Relaxed structures from a DFT study of Hf on In's site next to interstitial O in InGaZnO4 (P2/m)

They can include metastable forms and reference structures, such as a clean host or a free molecule. Learned potentials proposed many of the starting structures, and made any amorphous part.

A periodic cell (Ga24HfIn23O97Zn24, charge +2, net moment 1 μB), relaxed in HSE06:
169
Lattice="-9.4983 3.2922 -8.6329 -2.0037 -9.8765 8.6329 -7.7547 6.5843 8.6329" pbc="T T T"
O -11.447 4.945 -5.457
O -8.595 3.301 -5.361
In -7.622 1.655 -4.368
In -10.492 3.296 -4.374
In -10.491 0.003 -4.249
O -6.658 0.004 -3.365
O -12.38 3.265 -3.342
O -9.532 -1.653 -3.189
O -9.555 1.668 -3.24
Zn -6.688 -0.038 -1.405
Zn -12.429 3.287 -1.359
Zn -6.686 3.341 -1.409
Zn -12.447 -0.008 -1.304
Ga -3.827 1.641 -1.259
Ga -9.629 1.661 -1.319
Ga -9.546 4.937 -1.311
Zn -12.418 6.583 -1.311
Ga -9.555 -1.629 -1.244
Ga -15.283 8.266 -1.16
O -10.48 -0.012 -1.133
O -4.732 -0.005 -1.073
O -7.73 1.653 -1.07
O -10.473 3.333 -1.113
O -10.46 -3.266 -1.02
O -7.724 -1.63 -0.912
O -13.429 1.652 -0.864
O -13.417 4.921 -0.876
O -9.615 1.647 0.75
O -9.537 -4.914 0.931
O -3.812 -1.625 0.935
Ga -7.75 1.651 0.852
O -15.296 4.927 0.902
O -15.291 8.221 0.922
O -12.549 -3.304 1.024
O -9.547 -1.584 0.996
O -6.83 0.048 1.03
O -1.059 -0.013 1.039
O -3.827 1.638 0.955
O -6.836 3.257 1.04
O -9.544 4.892 1.034
O -12.518 6.588 1.047
O -6.796 -3.259 1.07
O -12.52 -0.015 1.1
O -12.505 3.285 1.13
Ga -7.693 -4.918 1.235
Ga -13.462 -1.661 1.23
Ga -1.97 -1.653 1.218
Ga -13.439 1.643 1.239
Ga -13.42 4.938 1.219
Zn -10.573 -6.566 1.292
Zn -10.564 -3.265 1.301
Zn -4.812 -3.28 1.308
Ga -7.702 -1.613 1.284
Zn -16.314 6.58 1.325
Zn -10.557 0.044 1.421
Zn -4.852 0.011 1.363
Zn -10.547 3.259 1.411
O -8.407 1.639 2.991
O -7.693 -4.93 3.18
O -13.449 -1.665 3.185
O -1.927 -1.698 3.153
O -7.648 -1.597 3.245
O -13.494 1.642 3.181
O -13.473 4.96 3.164
O -13.444 8.231 3.169
O -10.597 -3.254 3.291
O -4.831 -3.334 3.295
O -7.131 1.646 3.253
O -16.393 3.288 3.306
O -7.649 4.894 3.254
O -16.389 6.581 3.286
O -10.593 6.576 3.308
O -4.861 -0.03 3.362
O -10.566 0.142 3.449
O -4.86 3.307 3.373
O -10.565 3.155 3.451
In -12.574 3.322 4.248
In -6.747 -6.59 4.282
In -9.621 -4.923 4.268
In -12.488 -3.289 4.313
In -6.74 -3.321 4.299
In -3.831 -1.685 4.275
In -15.351 -1.634 4.322
In -9.602 -1.641 4.285
In -12.561 -0.021 4.268
In -15.398 1.65 4.331
In -3.84 1.641 4.31
In -15.401 4.945 4.285
In -9.61 4.939 4.277
In -12.497 6.589 4.299
In -3.901 -4.953 4.399
In -6.612 -0.118 4.59
In -6.621 3.399 4.586
Hf -9.811 1.65 4.821
O -8.654 -6.573 5.268
O -14.38 -3.292 5.335
O -8.644 -3.278 5.308
O -2.907 -3.298 5.338
O -14.412 0.003 5.329
O -8.59 0.045 5.301
O -14.435 3.315 5.308
O -8.596 3.252 5.304
O -5.808 -8.23 5.425
O -2.914 -6.606 5.365
O -11.534 -4.928 5.392
O -11.533 -1.615 5.433
O -11.551 4.912 5.417
O -5.823 -4.958 5.457
O -5.718 -1.767 5.517
O -17.309 1.645 5.474
O -5.718 1.641 5.53
O -11.757 1.656 5.451
O -9.783 1.641 7.076
Zn -8.703 -3.309 7.296
Zn -14.451 0.006 7.312
Zn -14.473 3.314 7.296
Zn -8.706 6.591 7.303
Zn -2.958 -6.59 7.357
Ga -5.83 -4.961 7.41
Ga -11.547 -1.648 7.381
Zn -8.678 -0.018 7.387
Ga -17.308 1.662 7.425
Zn -8.684 3.303 7.387
Ga -11.574 4.943 7.367
Ga -5.784 -1.695 7.47
O -6.698 -0.026 7.53
Ga -5.77 1.637 7.465
Ga -11.63 1.65 7.452
O -6.701 3.302 7.546
O -6.743 -6.6 7.591
O -12.434 -3.304 7.597
O -6.736 -3.321 7.635
O -18.234 0.022 7.639
O -12.478 -0.014 7.62
O -12.499 3.308 7.622
O -3.996 -8.242 7.715
O -9.732 -4.941 7.71
O -3.986 -4.928 7.724
O -9.702 -1.652 7.704
O -15.437 -1.645 7.744
O -15.458 1.659 7.714
O -9.73 4.931 7.694
O -11.438 1.652 9.473
O -5.814 -4.973 9.59
O -11.539 -1.646 9.562
O -5.805 -1.65 9.553
O -8.82 0.061 9.58
O -8.826 3.219 9.569
O -8.817 -3.307 9.712
O -14.53 0.023 9.688
Ga -3.979 -8.24 9.858
Ga -9.713 -4.961 9.923
Zn -12.545 -3.307 9.94
Ga -9.708 -1.651 9.876
Ga -15.429 -1.639 9.865
Zn -12.552 -0.002 9.948
Zn -6.857 -6.608 10.003
Zn -6.827 -3.317 9.962
Zn -6.815 -0.009 9.98
Ga -9.69 1.641 10.087
O -9.692 -1.607 11.818
O -6.856 -3.289 11.95
O -12.58 0.016 11.934
O -9.706 1.636 11.92
In -8.752 -3.265 12.937
In -11.633 -1.647 12.948
In -8.756 -0.014 13.036
O -10.648 -3.303 13.947
O -7.741 -4.835 14.159

A periodic cell (Ga24HfIn23O97Zn24, charge +2, net moment 1 μB), relaxed in HSE06:
169
Lattice="-9.4983 3.2922 -8.6329 -2.0037 -9.8765 8.6329 -7.7547 6.5843 8.6329" pbc="T T T"
O -11.458 4.938 -5.464
O -8.597 3.298 -5.356
In -7.62 1.655 -4.36
In -10.499 3.294 -4.373
In -10.488 0.011 -4.251
O -6.655 -0.002 -3.366
O -12.397 3.273 -3.351
O -9.539 -1.643 -3.181
O -9.547 1.671 -3.23
Zn -6.667 -0.05 -1.407
Zn -12.425 3.282 -1.364
Zn -6.656 3.374 -1.4
Zn -12.417 0.006 -1.3
Ga -3.806 1.641 -1.277
Ga -9.584 1.666 -1.303
Ga -9.561 4.932 -1.302
Zn -12.442 6.576 -1.324
Ga -9.551 -1.618 -1.234
Ga -15.295 8.258 -1.189
O -10.451 0.017 -1.09
O -4.709 -0.004 -1.088
O -7.691 1.657 -1.078
O -10.467 3.308 -1.086
O -10.453 -3.259 -1.02
O -7.721 -1.631 -0.913
O -13.424 1.65 -0.869
O -13.45 4.909 -0.928
O -9.491 1.668 0.842
Ga -7.626 1.676 0.841
O -9.543 -4.916 0.926
O -3.797 -1.632 0.933
O -3.812 1.638 0.943
O -6.754 3.337 0.918
O -15.299 4.924 0.895
O -15.301 8.218 0.912
O -12.541 -3.299 1.022
O -9.539 -1.579 1.007
O -6.78 0.026 1.002
O -1.052 -0.015 1.036
O -9.54 4.893 1.008
O -12.539 6.576 1.026
O -6.799 -3.263 1.076
O -12.483 -0.001 1.107
O -12.492 3.29 1.117
Ga -7.698 -4.92 1.235
Ga -1.959 -1.654 1.218
Ga -13.432 -1.643 1.23
Ga -13.429 1.645 1.237
Ga -13.434 4.928 1.213
Zn -10.569 -6.571 1.294
Zn -10.558 -3.26 1.306
Zn -4.814 -3.277 1.307
Ga -7.693 -1.609 1.277
Zn -4.819 0.002 1.349
Zn -16.31 6.574 1.322
Zn -10.523 3.251 1.421
Zn -10.506 0.074 1.463
O -7.367 1.918 2.931
O -7.699 -4.936 3.178
O -13.461 -1.67 3.183
O -1.93 -1.693 3.156
O -7.657 -1.607 3.245
O -8.45 1.24 3.192
O -13.503 1.641 3.178
O -7.672 4.92 3.212
O -13.476 4.95 3.159
O -13.449 8.226 3.164
O -10.61 -3.267 3.298
O -4.829 -3.33 3.294
O -4.898 -0.028 3.349
O -16.401 3.291 3.305
O -4.866 3.301 3.332
O -16.388 6.583 3.286
O -10.603 6.566 3.293
O -10.613 0.116 3.494
O -10.56 3.125 3.46
In -12.577 3.312 4.244
In -6.747 -6.592 4.279
In -9.629 -4.93 4.279
In -12.509 -3.3 4.313
In -6.742 -3.331 4.295
In -9.629 -1.657 4.3
In -3.841 -1.682 4.278
In -15.373 -1.642 4.311
In -12.586 -0.031 4.281
In -15.406 1.65 4.326
In -3.871 1.636 4.285
In -15.404 4.944 4.285
In -9.622 4.93 4.265
In -12.501 6.582 4.291
In -3.896 -4.95 4.396
In -6.667 3.403 4.485
In -6.658 -0.147 4.555
Hf -9.833 1.629 4.878
O -8.648 -6.573 5.274
O -14.414 -3.306 5.321
O -8.646 -3.285 5.304
O -2.899 -3.292 5.341
O -14.437 -0.005 5.328
O -8.612 3.24 5.293
O -14.442 3.313 5.305
O -5.802 -8.236 5.409
O -2.917 -6.608 5.358
O -5.814 -4.953 5.449
O -11.556 -4.938 5.399
O -11.564 -1.641 5.449
O -8.62 -0.013 5.363
O -5.831 1.632 5.442
O -11.554 4.903 5.409
O -5.723 -1.763 5.507
O -17.315 1.646 5.469
O -11.792 1.652 5.475
O -9.796 1.644 7.095
Zn -8.699 -3.291 7.29
Zn -14.465 0.002 7.312
Zn -14.476 3.312 7.291
Zn -8.701 6.589 7.288
Zn -2.948 -6.585 7.35
Ga -5.801 -4.944 7.401
Ga -11.569 -1.659 7.389
Zn -8.684 -0.028 7.415
Ga -5.796 1.633 7.421
Ga -17.31 1.663 7.423
Zn -8.681 3.306 7.377
Ga -11.566 4.939 7.358
Ga -5.777 -1.69 7.461
O -6.698 -0.027 7.526
Ga -11.649 1.649 7.466
O -6.706 3.293 7.541
O -6.698 -6.591 7.568
O -12.463 -3.314 7.603
O -6.73 -3.314 7.622
O -18.231 0.019 7.62
O -12.493 -0.019 7.631
O -12.504 3.314 7.631
O -3.977 -8.241 7.707
O -9.744 -4.914 7.681
O -3.957 -4.914 7.715
O -9.724 -1.655 7.715
O -15.454 -1.65 7.726
O -15.461 1.66 7.712
O -9.723 4.931 7.684
O -5.795 -1.642 9.548
O -11.444 1.65 9.478
O -5.781 -4.942 9.571
O -11.552 -1.654 9.566
O -8.822 0.065 9.578
O -8.825 3.22 9.568
O -8.804 -3.286 9.694
O -14.544 0.015 9.683
Ga -3.966 -8.238 9.852
Ga -9.703 -4.934 9.88
Zn -12.562 -3.318 9.927
Ga -15.444 -1.646 9.858
Ga -9.717 -1.646 9.869
Zn -12.565 -0.007 9.945
Zn -6.8 -6.579 9.966
Zn -6.819 -3.305 9.954
Zn -6.811 -0.007 9.979
Ga -9.693 1.645 10.085
O -9.697 -1.601 11.81
O -6.865 -3.288 11.941
O -12.583 0.019 11.928
O -9.705 1.641 11.918
In -8.76 -3.261 12.927
In -11.635 -1.65 12.93
In -8.759 -0.008 13.037
O -10.657 -3.31 13.931
O -7.772 -4.86 14.126

A periodic cell (Ga24HfIn23O97Zn24, charge +1), relaxed in HSE06:
169
Lattice="-9.4983 3.2922 -8.6329 -2.0037 -9.8765 8.6329 -7.7547 6.5843 8.6329" pbc="T T T"
O -11.437 4.938 -5.453
O -8.592 3.296 -5.345
In -10.489 3.292 -4.35
In -7.623 1.652 -4.343
In -10.488 0.003 -4.233
O -6.663 0.005 -3.331
O -12.37 3.263 -3.329
O -9.532 -1.665 -3.187
O -9.547 1.664 -3.216
Zn -6.707 3.305 -1.35
Zn -12.454 -0.009 -1.295
Zn -6.706 -0.009 -1.349
Ga -9.627 1.656 -1.28
Zn -12.433 3.293 -1.348
Ga -9.549 4.941 -1.291
Zn -12.419 6.585 -1.31
Ga -9.556 -1.639 -1.236
O -10.487 -0.027 -1.152
Ga -3.824 1.639 -1.242
Ga -15.289 8.251 -1.184
O -4.733 -0.005 -1.064
O -10.477 3.339 -1.119
O -10.462 -3.282 -1.024
O -7.75 1.649 -0.976
O -7.723 -1.642 -0.913
O -13.443 1.655 -0.881
O -13.413 4.931 -0.86
O -9.69 1.641 0.742
O -9.536 -4.925 0.931
O -3.808 -1.637 0.925
O -3.819 1.637 0.941
O -15.296 4.934 0.913
O -15.289 8.225 0.929
O -12.552 -3.305 1.027
O -9.553 -1.598 0.973
O -6.833 0.037 1.036
O -1.054 -0.017 1.043
Ga -7.815 1.648 1.03
O -6.838 3.262 1.044
O -9.551 4.901 1.009
O -6.789 -3.274 1.057
O -12.542 -0.018 1.074
O -12.528 3.287 1.12
O -12.522 6.596 1.057
Ga -7.693 -4.925 1.242
Ga -13.471 -1.663 1.233
Ga -1.966 -1.658 1.224
Ga -13.452 1.644 1.237
Ga -13.429 4.944 1.226
Zn -10.571 -6.574 1.305
Zn -10.566 -3.275 1.302
Zn -4.805 -3.292 1.305
Ga -7.702 -1.622 1.271
Zn -16.316 6.582 1.324
Zn -10.576 0.026 1.418
Zn -4.855 0.009 1.356
Zn -10.564 3.269 1.407
O -8.436 1.645 2.916
O -7.696 -4.941 3.186
O -13.449 -1.663 3.182
O -1.918 -1.701 3.162
O -7.662 -1.637 3.221
O -13.5 1.64 3.178
O -7.664 4.929 3.231
O -13.476 4.967 3.176
O -13.448 8.235 3.184
O -10.595 -3.271 3.29
O -4.832 -3.338 3.293
O -4.802 -0.045 3.338
O -16.39 3.291 3.301
O -16.386 6.583 3.296
O -10.602 6.584 3.308
O -10.607 0.098 3.418
O -7.096 1.642 3.386
O -10.607 3.197 3.421
O -4.801 3.319 3.353
In -6.753 -6.59 4.307
In -9.62 -4.932 4.292
In -12.487 -3.291 4.311
In -6.742 -3.317 4.302
In -3.831 -1.682 4.283
In -15.35 -1.638 4.331
In -9.607 -1.648 4.278
In -12.557 -0.02 4.277
In -15.398 1.649 4.319
In -3.838 1.639 4.319
In -12.57 3.32 4.257
In -15.398 4.946 4.296
In -9.617 4.945 4.273
In -12.503 6.59 4.319
In -3.901 -4.952 4.396
In -6.627 -0.09 4.488
In -6.635 3.373 4.489
Hf -9.739 1.649 4.693
O -8.658 -6.581 5.304
O -14.365 -3.291 5.343
O -8.647 -3.285 5.311
O -2.913 -3.299 5.341
O -14.412 0.006 5.331
O -8.609 0.012 5.286
O -14.433 3.307 5.31
O -8.613 3.284 5.29
O -5.804 -8.228 5.435
O -2.912 -6.605 5.359
O -11.532 -4.924 5.405
O -11.536 -1.63 5.433
O -11.692 1.654 5.407
O -11.555 4.926 5.425
O -5.824 -4.954 5.458
O -5.742 -1.733 5.49
O -17.308 1.64 5.467
O -5.67 1.641 5.541
O -9.75 1.643 7.071
Zn -8.703 -3.306 7.299
Zn -14.447 0.004 7.317
Zn -14.465 3.306 7.301
Zn -8.704 6.586 7.3
Zn -2.959 -6.595 7.35
Ga -5.834 -4.96 7.415
Ga -5.794 -1.678 7.442
Ga -11.546 -1.644 7.374
Zn -8.677 -0.014 7.354
Ga -11.592 1.65 7.405
Ga -5.765 1.641 7.448
Ga -17.307 1.651 7.418
Zn -8.683 3.303 7.356
Ga -11.571 4.943 7.372
O -6.744 -6.601 7.589
O -12.437 -3.294 7.606
O -6.733 -3.311 7.617
O -18.23 0.011 7.626
O -12.467 -0.003 7.598
O -6.704 -0.016 7.56
O -12.485 3.295 7.599
O -6.706 3.299 7.571
O -3.988 -8.246 7.715
O -9.731 -4.937 7.713
O -3.988 -4.94 7.714
O -15.445 -1.645 7.734
O -9.703 -1.647 7.705
O -15.46 1.653 7.71
O -9.725 4.932 7.695
O -11.433 1.651 9.463
O -5.82 -4.969 9.573
O -5.812 -1.652 9.552
O -11.54 -1.637 9.564
O -8.822 0.062 9.588
O -8.826 3.223 9.578
O -8.813 -3.299 9.698
O -14.527 0.018 9.683
Ga -3.975 -8.244 9.867
Ga -9.715 -4.957 9.912
Zn -12.548 -3.298 9.941
Ga -15.435 -1.638 9.875
Ga -9.706 -1.643 9.869
Zn -12.547 0.01 9.947
Zn -6.864 -6.613 10.001
Zn -6.829 -3.313 9.962
Zn -6.816 -0.004 9.964
Ga -9.688 1.644 10.081
O -9.693 -1.607 11.814
O -6.856 -3.29 11.95
O -12.589 0.017 11.936
O -9.706 1.64 11.919
In -8.754 -3.273 12.937
In -11.634 -1.645 12.944
In -8.754 -0.016 13.024
O -10.652 -3.294 13.945
O -7.76 -4.867 14.135

A periodic cell (Ga24HfIn23O97Zn24, charge -1), relaxed in HSE06:
169
Lattice="-9.4983 3.2922 -8.6329 -2.0037 -9.8765 8.6329 -7.7547 6.5843 8.6329" pbc="T T T"
O -11.448 4.934 -5.434
O -8.608 3.263 -5.326
In -10.492 0.012 -4.285
In -7.616 1.625 -4.315
In -10.499 3.294 -4.278
O -6.605 -0.011 -3.34
O -12.417 3.306 -3.302
O -9.542 -1.649 -3.175
O -9.533 1.648 -3.179
Zn -6.668 -0.017 -1.353
Zn -12.43 0.003 -1.317
Zn -12.463 3.298 -1.296
Zn -6.671 3.283 -1.343
Zn -12.448 6.585 -1.331
Ga -15.325 8.228 -1.267
Ga -9.544 -1.635 -1.208
Ga -9.54 1.646 -1.212
Ga -3.801 1.65 -1.24
Ga -9.554 4.922 -1.211
O -10.466 -0.002 -1.081
O -10.483 3.282 -1.066
O -10.452 -3.289 -1.028
O -7.689 -1.663 -0.963
O -4.697 -0.006 -1.03
O -13.478 1.626 -0.951
O -7.666 1.633 -0.964
O -13.505 4.963 -0.97
O -9.495 1.64 0.841
O -9.532 -4.939 0.923
O -9.535 -1.616 0.91
O -3.774 -1.643 0.944
O -3.779 1.648 0.933
O -9.502 4.928 0.853
O -15.353 4.963 0.87
O -15.31 8.214 0.908
O -12.53 -3.289 1.045
O -6.777 -0.022 1.04
O -1.041 -0.003 1.023
O -12.646 3.3 0.976
O -12.563 6.577 1.049
O -6.8 -3.298 1.065
O -12.543 0.01 1.062
O -6.778 3.285 1.056
Ga -7.69 -4.942 1.244
Ga -13.483 1.639 1.22
Ga -7.677 1.63 1.21
Ga -13.504 4.951 1.21
Zn -10.557 -6.587 1.323
Zn -10.539 -3.269 1.346
Zn -4.81 -3.295 1.292
Ga -7.7 -1.655 1.26
Ga -13.445 -1.638 1.251
Ga -1.95 -1.645 1.266
Zn -4.799 -0.005 1.313
Zn -16.347 6.592 1.339
Zn -10.562 0.079 1.427
Zn -10.599 3.295 1.411
O -11.073 2.113 2.97
O -11.105 4.506 2.97
O -7.697 -4.957 3.189
O -13.459 -1.653 3.191
O -7.695 -1.67 3.204
O -1.94 -1.632 3.207
O -7.711 1.614 3.165
O -13.587 1.678 3.163
O -13.608 4.894 3.15
O -7.709 4.97 3.166
O -13.461 8.225 3.171
O -10.606 -3.368 3.323
O -4.845 -3.266 3.295
O -4.854 0.01 3.306
O -16.374 3.295 3.313
O -4.872 3.297 3.305
O -16.368 6.58 3.321
O -10.598 -0.301 3.351
Hf -12.372 3.293 4.016
In -12.479 6.549 4.229
In -6.743 -6.599 4.307
In -9.629 -4.984 4.32
In -3.872 -4.895 4.306
In -12.504 -3.294 4.338
In -6.739 -3.309 4.299
In -15.386 -1.642 4.306
In -3.877 -1.629 4.317
In -12.488 0.015 4.269
In -6.754 -0.018 4.308
In -9.634 1.507 4.285
In -15.388 1.658 4.343
In -3.894 1.655 4.318
In -6.797 3.295 4.273
In -15.391 4.926 4.349
In -9.635 5.078 4.275
In -9.619 -1.754 4.405
O -14.282 3.288 5.247
O -8.786 3.296 5.172
O -8.639 -6.607 5.308
O -8.623 -3.357 5.34
O -14.422 -3.29 5.31
O -2.902 -3.272 5.321
O -14.387 -0.006 5.305
O -8.644 -0.035 5.339
O -2.877 -6.516 5.356
O -5.795 -4.935 5.444
O -5.808 -1.653 5.433
O -11.633 1.724 5.435
O -5.85 1.66 5.413
O -11.631 4.855 5.434
O -5.829 -8.211 5.471
O -11.549 -4.951 5.457
O -11.586 -1.673 5.482
O -17.305 1.659 5.453
Zn -14.425 3.29 7.224
Zn -8.747 3.299 7.198
Zn -8.69 -3.3 7.332
Zn -14.441 -0.004 7.294
Zn -8.714 0.001 7.334
Zn -8.698 6.586 7.333
Zn -2.93 -6.568 7.353
Ga -5.799 -4.931 7.385
Ga -11.578 -1.67 7.419
Ga -5.82 -1.644 7.381
Ga -17.299 1.653 7.403
Ga -11.582 1.652 7.364
Ga -5.849 1.662 7.366
Ga -11.572 4.924 7.359
O -6.78 3.309 7.513
O -6.706 -6.572 7.615
O -12.493 -3.314 7.581
O -6.715 -3.297 7.585
O -18.214 0.007 7.589
O -12.469 0.001 7.597
O -6.731 0.002 7.558
O -3.958 -8.218 7.695
O -9.687 -4.956 7.681
O -3.962 -4.928 7.719
O -9.72 -1.658 7.691
O -15.485 -1.644 7.685
O -15.45 1.657 7.677
O -9.735 1.663 7.656
O -12.481 3.292 7.661
O -9.729 4.935 7.652
O -11.557 -1.679 9.543
O -5.832 -1.636 9.525
O -5.79 -4.924 9.577
O -11.541 1.63 9.573
O -8.793 -3.281 9.671
O -14.547 -0.008 9.664
O -8.812 0.011 9.654
O -8.812 3.3 9.675
Ga -9.688 -4.941 9.843
Ga -3.945 -8.227 9.894
Zn -6.802 -6.578 9.949
Ga -15.466 -1.651 9.86
Ga -9.722 -1.644 9.885
Ga -9.713 1.659 9.885
Zn -12.581 -3.377 10.044
Zn -6.816 -3.283 9.962
Zn -12.558 -0.025 9.962
Zn -6.826 0.01 9.962
O -9.692 -1.612 11.83
O -9.694 1.665 11.83
O -6.864 -3.284 11.948
O -12.601 0.071 11.949
O -12.588 -2.984 11.973
In -8.754 -3.27 12.94
In -11.614 -1.536 13.034
In -8.749 0.022 12.954
O -10.639 -3.255 13.97
O -7.838 -4.938 14.051

A periodic cell (Ga24HfIn23O97Zn24, charge +2, net moment 1 μB), relaxed in DD-r2SCAN (24.7% exact exchange):
169
Lattice="-9.4467 3.2725 -8.5453 -1.9887 -9.8174 8.5453 -7.7065 6.545 8.5453" pbc="T T T"
O -11.381 4.915 -5.406
O -8.548 3.281 -5.309
In -7.581 1.645 -4.321
In -10.434 3.277 -4.329
In -10.433 0.002 -4.203
O -6.622 0.004 -3.325
O -12.311 3.246 -3.307
O -9.504 1.66 -3.204
O -9.478 -1.643 -3.149
Zn -6.651 -0.036 -1.379
Zn -6.649 3.318 -1.383
Zn -12.377 -0.008 -1.281
Ga -9.579 1.651 -1.301
Zn -12.359 3.268 -1.34
Ga -9.495 4.908 -1.283
Zn -12.347 6.545 -1.293
Ga -9.503 -1.62 -1.22
Ga -3.808 1.63 -1.238
O -10.422 -0.012 -1.115
O -4.706 -0.006 -1.057
O -7.691 1.643 -1.063
O -10.416 3.314 -1.094
Ga -15.197 8.219 -1.149
O -10.4 -3.249 -1.007
O -7.682 -1.622 -0.899
O -13.354 1.643 -0.858
O -13.342 4.893 -0.871
O -9.561 1.637 0.743
Ga -7.709 1.641 0.847
O -9.481 -4.886 0.924
O -3.787 -1.618 0.925
O -3.803 1.626 0.946
O -15.209 4.899 0.893
O -15.202 8.171 0.915
O -12.478 -3.286 1.009
O -9.492 -1.576 0.986
O -6.793 0.049 1.014
O -1.053 -0.015 1.025
O -6.8 3.236 1.023
O -9.49 4.866 1.015
O -12.447 6.55 1.032
O -6.757 -3.241 1.056
O -12.451 -0.016 1.084
O -12.437 3.268 1.114
Ga -7.647 -4.89 1.217
Ga -13.384 -1.652 1.211
Ga -1.955 -1.645 1.199
Ga -13.363 1.635 1.22
Ga -13.345 4.911 1.201
Zn -10.513 -6.528 1.273
Zn -4.785 -3.264 1.287
Zn -10.506 -3.247 1.28
Ga -7.654 -1.605 1.261
Zn -4.827 0.008 1.337
Zn -16.223 6.542 1.303
Zn -10.501 0.043 1.392
Zn -10.491 3.243 1.381
O -8.342 1.63 2.946
O -7.649 -4.902 3.144
O -13.37 -1.657 3.147
O -1.913 -1.69 3.118
O -13.417 1.632 3.144
O -13.396 4.933 3.129
O -13.367 8.182 3.136
O -7.6 -1.586 3.206
O -7.073 1.634 3.217
O -7.603 4.863 3.212
O -4.801 -3.318 3.257
O -10.536 -3.235 3.254
O -4.832 -0.032 3.32
O -16.3 3.269 3.269
O -4.831 3.288 3.33
O -16.295 6.542 3.251
O -10.532 6.537 3.268
O -10.504 0.141 3.405
O -10.504 3.137 3.406
In -6.708 -6.551 4.24
In -9.565 -4.894 4.227
In -3.807 -1.676 4.229
In -9.545 -1.631 4.237
In -12.488 -0.021 4.22
In -12.502 3.303 4.2
In -15.312 4.916 4.242
In -9.553 4.91 4.228
In -12.414 -3.27 4.272
In -6.699 -3.302 4.253
In -15.261 -1.624 4.274
In -15.308 1.641 4.288
In -3.817 1.631 4.26
In -12.425 6.55 4.257
In -3.877 -4.924 4.359
In -6.571 -0.118 4.543
In -6.581 3.38 4.536
Hf -9.755 1.641 4.768
O -8.603 -6.533 5.22
O -8.538 0.044 5.246
O -8.543 3.235 5.249
O -2.896 -6.569 5.316
O -11.466 -4.899 5.345
O -14.297 -3.273 5.282
O -8.592 -3.256 5.256
O -2.889 -3.278 5.29
O -14.327 0.003 5.276
O -14.351 3.296 5.257
O -5.773 -8.181 5.374
O -5.791 -4.93 5.406
O -11.464 -1.603 5.378
O -17.208 1.633 5.42
O -11.695 1.648 5.396
O -11.483 4.881 5.363
O -5.681 -1.761 5.46
O -5.681 1.633 5.471
O -9.728 1.632 7.011
Zn -8.649 -3.287 7.229
Zn -14.365 0.006 7.244
Zn -14.386 3.294 7.23
Zn -8.652 6.55 7.234
Zn -2.938 -6.553 7.29
Ga -5.797 -4.932 7.341
Ga -11.48 -1.636 7.31
Zn -8.624 -0.015 7.312
Zn -8.63 3.282 7.312
Ga -11.506 4.913 7.297
Ga -5.749 -1.685 7.395
O -6.656 -0.026 7.448
Ga -11.565 1.641 7.377
Ga -5.735 1.629 7.389
Ga -17.207 1.651 7.353
O -6.703 -6.562 7.521
O -12.361 -3.281 7.522
O -12.404 -0.013 7.543
O -12.425 3.288 7.547
O -6.659 3.284 7.465
O -3.972 -8.195 7.635
O -9.674 -4.91 7.635
O -3.963 -4.901 7.643
O -6.695 -3.301 7.56
O -9.645 -1.639 7.622
O -18.127 0.022 7.562
O -15.368 1.648 7.633
O -9.672 4.9 7.611
O -15.348 -1.635 7.661
O -11.367 1.642 9.377
O -5.777 -4.944 9.491
O -11.467 -1.634 9.465
O -5.769 -1.637 9.455
O -8.765 0.063 9.478
O -8.772 3.199 9.467
O -8.763 -3.283 9.608
O -14.443 0.022 9.586
Ga -3.95 -8.193 9.752
Ga -9.651 -4.929 9.809
Zn -12.473 -3.283 9.829
Ga -15.336 -1.629 9.76
Ga -9.645 -1.637 9.768
Zn -12.478 0.001 9.841
Zn -6.818 -6.569 9.889
Zn -6.786 -3.296 9.851
Zn -6.776 -0.008 9.87
Ga -9.63 1.631 9.978
O -9.631 -1.594 11.693
O -6.811 -3.267 11.822
O -12.504 0.016 11.81
O -9.646 1.626 11.799
In -8.696 -3.245 12.8
In -11.561 -1.638 12.816
In -8.701 -0.013 12.907
O -10.581 -3.285 13.804
O -7.691 -4.801 14.013
